Relaxed structures: Pnma GdScO3(110) on P3221 SiO2(10-10)

1 cell of GdScO3(110) on 2 of SiO2(10-10), with [001] along [0001]; the film is strained by −0.3% and −1.3% in the plane and +0.7% along its normal. The learned potential PET-MAD placed the film on the substrate, for up to three pairs of terminations. DFT then relaxed up to 6 Å on each side of the interface, with the rest of the substrate held and the rest of the film rigid, and the same atoms of each slab alone.

The interface (16 Gd, 108 O, 16 Sc and 30 Si atoms), relaxed in r2SCAN+rVV10:
170
Lattice="0 5.3827 0 -9.748 0 0 0 0 53.76" pbc="T T F"
O -5.275 4.505 6.808
O -0.401 4.505 6.808
Si -4.905 3.753 8.059
Si -0.031 3.753 8.059
O -5.613 2.419 8.601
O -0.739 2.419 8.601
O -8.673 4.196 9.155
O -3.799 4.196 9.155
O -7.62 1.178 9.745
O -2.746 1.178 9.745
Si -6.153 1.794 9.991
Si -1.279 1.794 9.991
Si -8.588 5.38 10.266
Si -3.714 5.38 10.266
O -5.193 0.599 10.497
O -0.319 0.599 10.497
O -6.186 2.972 11.093
O -1.312 2.972 11.093
O -8.052 4.76 11.65
O -3.178 4.76 11.65
Si -7.129 3.579 12.253
Si -2.255 3.579 12.253
O -8.072 2.396 12.817
O -3.198 2.396 12.817
O -6.204 4.193 13.418
O -1.33 4.193 13.418
O -5.219 1.19 13.986
O -0.345 1.19 13.986
Si -8.616 1.794 14.212
Si -3.742 1.794 14.212
Si -6.179 0 14.512
Si -1.305 0 14.512
O -7.656 0.604 14.738
O -2.782 0.604 14.738
O -8.641 2.984 15.306
O -3.767 2.984 15.306
O -5.636 4.779 15.904
O -0.762 4.779 15.904
Si -9.575 3.588 16.473
Si -4.701 3.588 16.473
O -5.636 2.398 17.041
O -0.762 2.398 17.041
O -8.641 4.193 17.639
O -3.767 4.193 17.639
O -7.656 1.19 18.207
O -2.782 1.19 18.207
Si -6.179 1.794 18.433
Si -1.305 1.794 18.433
Si -8.616 0 18.733
Si -3.742 0 18.733
O -5.219 0.604 18.959
O -0.345 0.604 18.959
O -6.204 2.984 19.527
O -1.33 2.984 19.527
O -8.073 4.779 20.125
O -3.199 4.779 20.125
Si -7.138 3.588 20.694
Si -2.264 3.588 20.694
O -8.073 2.398 21.262
O -3.199 2.398 21.262
O -6.204 4.193 21.86
O -1.33 4.193 21.86
O -5.219 1.19 22.428
O -0.345 1.19 22.428
Si -8.616 1.794 22.654
Si -3.742 1.794 22.654
Si -1.309 0.008 22.944
Si -6.163 5.377 22.953
O -7.636 0.611 23.181
O -2.796 0.59 23.166
O -3.703 2.985 23.734
O -8.75 2.91 23.841
O -5.56 4.752 24.314
O -0.753 4.834 24.336
Si -4.659 3.538 24.895
Si -9.703 3.586 24.978
O -5.65 2.322 25.322
O -1.08 2.564 25.545
O -3.677 4.015 26.114
O -8.774 4.236 26.161
O -7.818 1.299 26.37
Si -6.23 1.518 26.59
O -5.594 0.025 26.877
O -3.108 1.18 26.893
Si -8.872 0.242 27.031
Si -1.623 1.954 26.97
O -0.66 0.657 27.151
Si -3.947 5.197 27.19
O -5.697 2.252 27.923
O -1.519 3.023 28.145
O -8.452 5.331 28.563
Gd -6.661 4.02 28.838
O -4.043 4.895 28.787
O -8.324 2.679 28.894
Sc -0.158 3.746 29.483
Sc -4.708 1.417 29.676
O -5.89 2.803 30.478
Gd -8.032 1.364 30.616
O -3.155 1.971 30.621
O -1.361 4.832 30.904
O -5.534 0.152 31.047
O -0.212 2.343 30.995
O -8.218 4.522 31.007
Gd -3.463 4.1 31.12
Sc -1.664 1.251 31.872
Sc -6.567 3.959 32.083
O -7.564 2.298 32.644
Gd -9.685 3.875 32.766
O -4.772 3.356 32.928
O -3.176 0.243 33.016
O -1.97 2.919 33.181
O -0.24 0.646 33.348
Gd -5.183 1.212 33.425
O -7.096 5.075 33.697
Sc -8.229 1.314 34.301
Sc -3.355 4.007 34.3
O -9.321 2.989 34.909
Gd -1.539 1.432 35.166
O -6.461 1.994 35.227
O -4.82 5.038 35.419
O -3.572 2.318 35.51
O -1.962 4.709 35.723
Gd -6.852 4.11 35.769
O -8.828 0.279 36.028
Sc -5.038 1.314 36.639
Sc -0.163 4.008 36.638
O -1.249 2.354 37.252
Gd -3.22 3.901 37.508
O -8.111 3.308 37.557
O -6.503 0.312 37.772
O -5.253 2.974 37.859
O -3.613 0.636 38.055
Gd -8.537 1.2 38.113
O -0.751 5.025 38.37
Sc -1.844 1.314 38.979
Sc -6.718 4.007 38.978
O -2.935 2.989 39.587
Gd -4.902 1.432 39.844
O -0.076 1.994 39.905
O -8.182 5.038 40.097
O -6.935 2.318 40.188
Gd -0.467 4.11 40.447
O -5.325 4.709 40.401
O -2.443 0.279 40.707
Sc -8.401 1.314 41.318
Sc -3.526 4.008 41.316
O -4.631 2.359 41.867
Gd -6.626 3.903 42.126
O -1.744 3.309 42.207
O -0.089 0.224 42.401
O -8.622 2.98 42.506
O -6.972 0.628 42.699
Gd -2.065 1.197 42.721
O -4.104 5.066 43.015
Sc -5.19 1.321 43.523
Sc -0.318 3.95 43.734
O -6.253 2.991 44.166
Gd -8.232 1.319 44.51
O -3.415 2.071 44.587
O -0.546 2.151 44.706
O -1.865 5.038 44.659
O -8.636 4.655 45.044
Gd -3.926 4.221 45.119
O -5.803 0.23 45.24
Sc -2.01 1.232 45.788
Sc -6.97 3.837 45.829
O -7.51 2.028 46.5
O -5.172 3.452 46.834
O -3.419 0.459 46.905
Gd -5.394 1.373 47.015

The strained slab of Pnma GdScO3(110) alone (16 Gd, 48 O and 16 Sc atoms), relaxed in r2SCAN+rVV10:
80
Lattice="0 5.3827 0 -9.748 0 0 0 0 32" pbc="T T F"
Gd -6.358 4.056 6.714
O -6.565 0.783 6.89
O -8.368 3.13 6.851
O -4.227 4.739 7.26
Sc -4.787 1.15 7.928
Sc -0.014 3.912 7.975
O -5.932 2.934 8.536
Gd -7.826 1.522 8.662
O -3.13 1.945 8.739
O -0.155 2.355 9.122
O -8.323 4.721 9.148
O -1.434 4.849 9.089
Gd -3.532 4.022 9.294
O -5.542 0.307 9.582
Sc -1.695 1.265 10.051
Sc -6.585 4.02 10.249
O -7.639 2.373 10.789
Gd -9.695 3.899 11.048
O -4.828 3.361 11.125
O -3.134 0.277 11.277
O -1.97 2.93 11.368
O -0.266 0.659 11.556
Gd -5.163 1.215 11.66
O -7.181 5.056 11.899
Sc -8.254 1.32 12.492
Sc -3.38 4.013 12.49
O -9.345 2.994 13.099
Gd -1.564 1.437 13.356
O -6.486 2 13.417
O -4.844 5.044 13.609
O -3.597 2.324 13.7
O -1.987 4.714 13.914
Gd -6.877 4.115 13.96
O -8.853 0.284 14.219
Sc -5.062 1.32 14.83
Sc -0.188 4.013 14.829
O -1.274 2.36 15.443
O -8.136 3.313 15.748
Gd -3.244 3.906 15.699
O -6.528 0.318 15.962
O -5.278 2.979 16.05
O -3.638 0.642 16.246
Gd -8.561 1.206 16.304
O -0.776 5.031 16.561
Sc -1.869 1.32 17.17
Sc -6.743 4.013 17.169
O -2.96 2.994 17.778
Gd -4.926 1.437 18.035
O -0.101 2 18.096
O -8.207 5.044 18.288
O -6.96 2.324 18.379
Gd -0.492 4.115 18.638
O -5.35 4.714 18.592
O -2.468 0.284 18.897
Sc -8.425 1.32 19.509
Sc -3.551 4.013 19.507
O -4.656 2.365 20.057
Gd -6.65 3.909 20.317
O -1.768 3.315 20.398
O -0.113 0.23 20.592
O -8.646 2.985 20.697
O -6.997 0.634 20.89
Gd -2.09 1.203 20.912
O -4.129 5.071 21.205
Sc -5.215 1.326 21.713
Sc -0.343 3.956 21.925
O -6.277 2.997 22.357
Gd -8.257 1.325 22.701
O -3.44 2.077 22.777
O -1.889 5.044 22.85
O -0.57 2.157 22.897
O -8.66 4.66 23.234
Gd -3.951 4.227 23.309
O -5.828 0.236 23.431
Sc -2.035 1.237 23.979
Sc -6.994 3.843 24.019
O -7.535 2.034 24.69
O -5.197 3.458 25.025
O -3.444 0.465 25.096
Gd -5.418 1.379 25.206

The interface (16 Gd, 108 O, 16 Sc and 30 Si atoms), relaxed in r2SCAN+rVV10:
170
Lattice="0 5.3827 0 -9.748 0 0 0 0 53.76" pbc="T T F"
O -8.764 3.945 7.13
O -3.89 3.945 7.13
O -6.995 0.761 7.369
O -2.122 0.761 7.369
Si -8.28 5.165 7.919
Si -3.406 5.165 7.919
Si -5.91 1.584 8.137
Si -1.036 1.584 8.137
O -9.342 1.032 8.226
O -4.468 1.032 8.226
O -6.19 2.802 9.082
O -1.316 2.802 9.082
O -7.778 4.863 9.484
O -2.904 4.863 9.484
Si -7.112 3.586 10.179
Si -2.238 3.586 10.179
O -8.122 2.469 10.754
O -3.248 2.469 10.754
O -6.176 4.16 11.365
O -1.302 4.16 11.365
O -5.216 1.18 11.888
O -0.342 1.18 11.888
Si -8.619 1.802 12.133
Si -3.745 1.802 12.133
Si -6.179 0 12.434
Si -1.305 0 12.434
O -7.656 0.604 12.66
O -2.782 0.604 12.66
O -8.641 2.984 13.229
O -3.767 2.984 13.229
O -5.636 4.779 13.826
O -0.762 4.779 13.826
Si -9.575 3.588 14.395
Si -4.701 3.588 14.395
O -5.636 2.398 14.963
O -0.762 2.398 14.963
O -8.641 4.193 15.561
O -3.767 4.193 15.561
O -7.656 1.19 16.129
O -2.782 1.19 16.129
Si -6.179 1.794 16.355
Si -1.305 1.794 16.355
Si -8.616 0 16.655
Si -3.742 0 16.655
O -5.219 0.604 16.881
O -0.345 0.604 16.881
O -6.204 2.984 17.45
O -1.33 2.984 17.45
O -8.073 4.779 18.047
O -3.199 4.779 18.047
Si -7.138 3.588 18.616
Si -2.264 3.588 18.616
O -8.073 2.398 19.184
O -3.199 2.398 19.184
O -6.204 4.193 19.782
O -1.33 4.193 19.782
O -5.219 1.19 20.35
O -0.345 1.19 20.35
Si -8.616 1.794 20.576
Si -3.742 1.794 20.576
Si -6.179 0 20.876
Si -1.305 0 20.876
O -7.656 0.604 21.102
O -2.782 0.604 21.102
O -8.641 2.984 21.671
O -3.767 2.984 21.671
O -0.807 4.737 22.264
O -5.638 4.761 22.262
Si -9.635 3.532 22.811
Si -4.686 3.597 22.852
O -0.777 2.281 23.342
O -5.539 2.362 23.437
O -8.767 4.114 24.022
O -3.796 4.239 24.04
O -7.342 0.85 24.476
Si -6.081 1.778 24.844
O -2.476 0.949 24.864
Si -1.134 1.823 24.854
Si -8.468 5.269 25.086
Si -3.658 5.307 25.243
O -4.968 0.806 25.518
O -9.715 0.876 25.472
O -1.297 3.207 25.688
O -6.478 3.038 25.767
O -8.123 4.608 26.511
O -3.361 4.505 26.651
Si -2.005 3.682 27.073
Si -7.276 3.137 27.24
O -6.668 1.596 27.698
O -8.805 2.669 27.845
O -2.09 2.39 28.047
O -1.128 4.774 27.979
Gd -8.64 0.473 28.302
O -6.652 4.151 28.432
Sc -5.623 0.545 29.023
Sc -0.514 3.166 29.216
Gd -2.413 0.595 29.83
O -4.336 1.84 29.77
O -7.229 1.034 30.154
O -0.342 1.399 30.204
O -8.899 4.16 30.31
O -2.001 3.853 30.544
Gd -6.828 3.248 30.581
O -4.9 4.677 30.673
Sc -3.772 3.082 31.333
Sc -8.663 0.43 31.491
O -2.644 1.437 31.985
Gd -0.768 3.042 32.338
O -5.543 2.454 32.357
O -8.443 2.118 32.64
O -7.201 4.78 32.553
Gd -5.131 0.294 32.829
O -0.334 5.151 32.865
O -3.168 4.134 33.126
Sc -2.112 0.423 33.758
Sc -6.986 3.116 33.757
O -1.021 2.098 34.366
Gd -8.803 0.54 34.623
O -3.881 1.103 34.684
O -5.522 4.147 34.876
O -6.769 1.427 34.967
Gd -3.489 3.218 35.227
O -8.38 3.818 35.181
O -1.513 4.771 35.486
Sc -5.304 0.423 36.097
Sc -0.43 3.117 36.095
O -9.093 1.463 36.71
O -2.23 2.417 37.015
Gd -7.122 3.009 36.966
O -3.838 4.804 37.229
O -5.088 2.082 37.317
O -6.728 5.128 37.513
Gd -1.805 0.309 37.571
O -9.591 4.134 37.828
Sc -8.497 0.423 38.437
Sc -3.624 3.116 38.436
O -7.406 2.098 39.045
Gd -5.44 0.54 39.302
O -0.518 1.103 39.363
O -3.406 1.427 39.646
O -2.159 4.147 39.555
Gd -0.127 3.218 39.905
O -5.017 3.818 39.859
O -7.898 4.771 40.164
Sc -1.941 0.423 40.776
Sc -6.815 3.117 40.774
O -5.706 1.436 41.375
Gd -3.801 2.978 41.615
O -8.606 2.453 41.664
O -0.441 4.807 41.769
O -1.747 2.118 41.997
Gd -8.164 0.342 42.2
O -3.321 5.064 42.297
O -6.221 4.122 42.446
Sc -0.272 3.228 43.011
Sc -5.132 0.312 43.181
O -4.021 2.026 43.735
O -6.885 1.058 43.94
Gd -2.001 0.754 44.048
O -8.589 4.267 44.098
O -9.738 1.568 44.22
Gd -6.705 3.151 44.467
O -1.667 4.022 44.477
O -4.959 4.492 44.948
Sc -3.396 3.256 45.164
Sc -8.402 0.583 45.438
O -2.245 1.924 45.991
Gd -0.228 3.155 46.135
O -7.924 2.391 46.162
O -9.581 5.115 46.689

The strained slab of Pnma GdScO3(110) alone (16 Gd, 48 O and 16 Sc atoms), relaxed in r2SCAN+rVV10:
80
Lattice="0 5.3827 0 -9.748 0 0 0 0 32" pbc="T T F"
O -9.071 2.441 6.572
O -1.049 5.055 7.048
Gd -8.722 0.419 7.061
O -6.707 4.564 7.23
Sc -0.561 3.252 7.787
Sc -5.569 0.519 8.05
O -4.058 1.8 8.31
Gd -2.277 0.442 8.773
O -7.271 1.255 8.786
O -9.001 4.245 9.029
O -0.358 1.558 9.116
Gd -6.969 3.403 9.206
O -2.097 3.695 9.255
O -4.93 4.7 9.494
Sc -3.839 2.985 10.057
Sc -8.689 0.518 10.227
O -2.764 1.415 10.822
O -5.623 2.394 10.998
Gd -0.805 3.024 11.038
O -7.235 4.786 11.265
O -8.487 2.112 11.455
Gd -5.153 0.272 11.638
O -0.376 5.166 11.553
O -3.206 4.108 11.852
Sc -2.135 0.404 12.494
Sc -7.009 3.097 12.493
O -1.044 2.079 13.102
Gd -8.825 0.522 13.359
O -3.903 1.084 13.42
O -5.545 4.128 13.612
O -6.792 1.409 13.703
O -8.402 3.799 13.916
Gd -3.512 3.2 13.962
O -1.536 4.752 14.221
Sc -5.327 0.405 14.833
Sc -0.453 3.098 14.831
O -9.115 1.444 15.445
Gd -7.145 2.991 15.702
O -2.253 2.398 15.75
O -3.861 4.786 15.965
O -5.111 2.064 16.053
O -6.751 5.109 16.249
Gd -1.828 0.291 16.307
O -9.613 4.115 16.564
Sc -8.52 0.404 17.172
Sc -3.646 3.097 17.171
O -7.429 2.079 17.78
Gd -5.462 0.522 18.037
O -0.54 1.084 18.098
O -2.182 4.128 18.291
O -3.429 1.409 18.381
Gd -0.149 3.2 18.641
O -5.039 3.799 18.595
O -7.921 4.752 18.9
Sc -1.964 0.405 19.511
Sc -6.838 3.098 19.51
O -5.729 1.418 20.11
O -8.628 2.434 20.399
Gd -3.823 2.96 20.351
O -0.464 4.788 20.505
O -1.77 2.1 20.732
Gd -8.186 0.324 20.936
O -3.344 5.045 21.032
O -6.244 4.103 21.181
Sc -0.294 3.209 21.746
Sc -5.155 0.294 21.917
O -4.044 2.007 22.47
O -6.908 1.04 22.675
Gd -2.024 0.735 22.784
O -8.612 4.249 22.834
O -0.013 1.55 22.956
Gd -6.728 3.133 23.203
O -1.69 4.004 23.213
O -4.981 4.473 23.684
Sc -3.418 3.238 23.9
Sc -8.425 0.565 24.174
O -2.268 1.905 24.726
O -7.947 2.372 24.897
Gd -0.25 3.137 24.871
O -9.603 5.096 25.425

The interface (16 Gd, 108 O, 16 Sc and 30 Si atoms), relaxed in r2SCAN+rVV10:
170
Lattice="0 5.3827 0 -9.748 0 0 0 0 53.76" pbc="T T F"
O -8.764 3.945 7.092
O -3.89 3.945 7.092
O -6.995 0.761 7.331
O -2.122 0.761 7.331
Si -8.28 5.165 7.882
Si -3.406 5.165 7.882
Si -5.91 1.584 8.1
Si -1.036 1.584 8.1
O -9.342 1.032 8.188
O -4.468 1.032 8.188
O -6.19 2.802 9.044
O -1.316 2.802 9.044
O -7.778 4.863 9.446
O -2.904 4.863 9.446
Si -7.112 3.586 10.141
Si -2.238 3.586 10.141
O -8.122 2.469 10.716
O -3.248 2.469 10.716
O -6.176 4.16 11.328
O -1.302 4.16 11.328
O -5.216 1.18 11.851
O -0.342 1.18 11.851
Si -8.619 1.802 12.096
Si -3.745 1.802 12.096
Si -6.179 0 12.396
Si -1.305 0 12.396
O -7.656 0.604 12.622
O -2.782 0.604 12.622
O -8.641 2.984 13.191
O -3.767 2.984 13.191
O -5.636 4.779 13.789
O -0.762 4.779 13.789
Si -9.575 3.588 14.357
Si -4.701 3.588 14.357
O -5.636 2.398 14.925
O -0.762 2.398 14.925
O -8.641 4.193 15.523
O -3.767 4.193 15.523
O -7.656 1.19 16.091
O -2.782 1.19 16.091
Si -6.179 1.794 16.317
Si -1.305 1.794 16.317
Si -8.616 0 16.617
Si -3.742 0 16.617
O -5.219 0.604 16.843
O -0.345 0.604 16.843
O -6.204 2.984 17.412
O -1.33 2.984 17.412
O -8.073 4.779 18.01
O -3.199 4.779 18.01
Si -7.138 3.588 18.578
Si -2.264 3.588 18.578
O -8.073 2.398 19.146
O -3.199 2.398 19.146
O -6.204 4.193 19.744
O -1.33 4.193 19.744
O -5.219 1.19 20.312
O -0.345 1.19 20.312
Si -8.616 1.794 20.538
Si -3.742 1.794 20.538
Si -6.179 0 20.838
Si -1.305 0 20.838
O -7.656 0.604 21.064
O -2.782 0.604 21.064
O -8.641 2.984 21.633
O -3.767 2.984 21.633
O -5.581 4.839 22.212
O -0.732 4.757 22.218
Si -4.503 3.805 22.792
Si -9.5 3.632 22.853
O -0.57 2.485 23.649
O -3.354 4.579 23.592
O -5.335 2.894 23.807
O -8.542 4.275 23.973
O -7.087 0.998 24.098
Si -5.896 1.803 24.808
Si -8.033 0.025 24.996
O -2.027 0.888 24.984
Si -3.309 5.353 24.994
Si -0.763 1.86 25.142
O -4.675 0.816 25.23
O -9.248 0.936 25.579
O -7.096 4.749 26.146
O -6.463 2.289 26.225
O -1.1 3.004 26.244
O -3.375 4.331 26.228
Si -2.426 3.353 27.166
Si -6.903 3.499 27.263
O -3.229 1.995 27.527
Gd -5.046 0.505 27.784
O -8.15 3.559 28.244
O -5.557 3.713 28.159
O -6.961 1.052 28.527
O -2.289 4.151 28.569
Sc -8.315 5.27 29.452
Sc -3.298 2.546 29.593
O -4.559 1.023 29.89
Gd -6.59 2.489 30.245
O -1.706 1.859 30.395
O -8.51 1.506 30.749
O -9.707 4.433 30.736
O -6.916 4.643 30.782
Gd -2.025 5.137 30.902
O -4.037 3.693 31.045
Sc -0.219 2.6 31.632
Sc -5.157 5.325 31.715
O -6.126 1.627 32.313
Gd -8.26 0.006 32.587
O -3.38 0.584 32.609
O -1.724 3.652 32.813
O -0.547 0.975 32.947
O -8.581 3.241 33.117
Gd -3.77 2.722 33.192
O -5.739 4.281 33.409
Sc -6.826 2.614 34.038
Sc -1.952 5.304 34.037
O -7.918 0.939 34.646
Gd -0.136 2.496 34.903
O -5.058 1.934 34.964
O -2.169 1.609 35.247
O -3.417 4.272 35.156
O -0.559 4.602 35.461
Gd -5.449 5.201 35.506
O -7.425 3.649 35.766
Sc -3.635 2.613 36.377
Sc -8.508 5.303 36.375
O -9.594 1.574 36.99
Gd -1.817 0.027 37.246
O -6.708 0.62 37.295
O -5.1 3.615 37.509
O -3.85 0.954 37.597
O -2.21 3.291 37.793
Gd -7.133 2.728 37.851
O -9.096 4.285 38.108
Sc -0.441 2.614 38.717
Sc -5.315 5.304 38.716
O -1.532 0.939 39.325
O -8.421 1.934 39.643
Gd -3.499 2.496 39.582
O -6.779 4.272 39.835
O -5.532 1.609 39.926
O -3.922 4.602 40.139
Gd -8.812 5.201 40.185
O -1.04 3.649 40.444
Sc -6.998 2.613 41.056
Sc -2.123 5.303 41.054
O -3.228 1.568 41.604
Gd -5.223 0.024 41.864
O -0.341 0.619 41.945
O -8.434 3.704 42.139
O -7.219 0.948 42.244
O -5.569 3.3 42.437
Gd -0.662 2.731 42.459
O -2.701 4.245 42.752
Sc -3.787 2.607 43.26
Sc -8.663 5.36 43.471
O -4.85 0.937 43.904
Gd -6.829 2.608 44.247
O -2.013 1.857 44.324
O -8.891 1.777 44.444
O -0.462 4.272 44.396
O -7.233 4.656 44.781
Gd -2.523 5.089 44.856
O -4.4 3.697 44.978
Sc -0.607 2.696 45.526
Sc -5.567 0.09 45.566
O -6.107 1.899 46.237
O -3.769 0.475 46.572
O -2.016 3.468 46.642
Gd -3.991 2.554 46.752
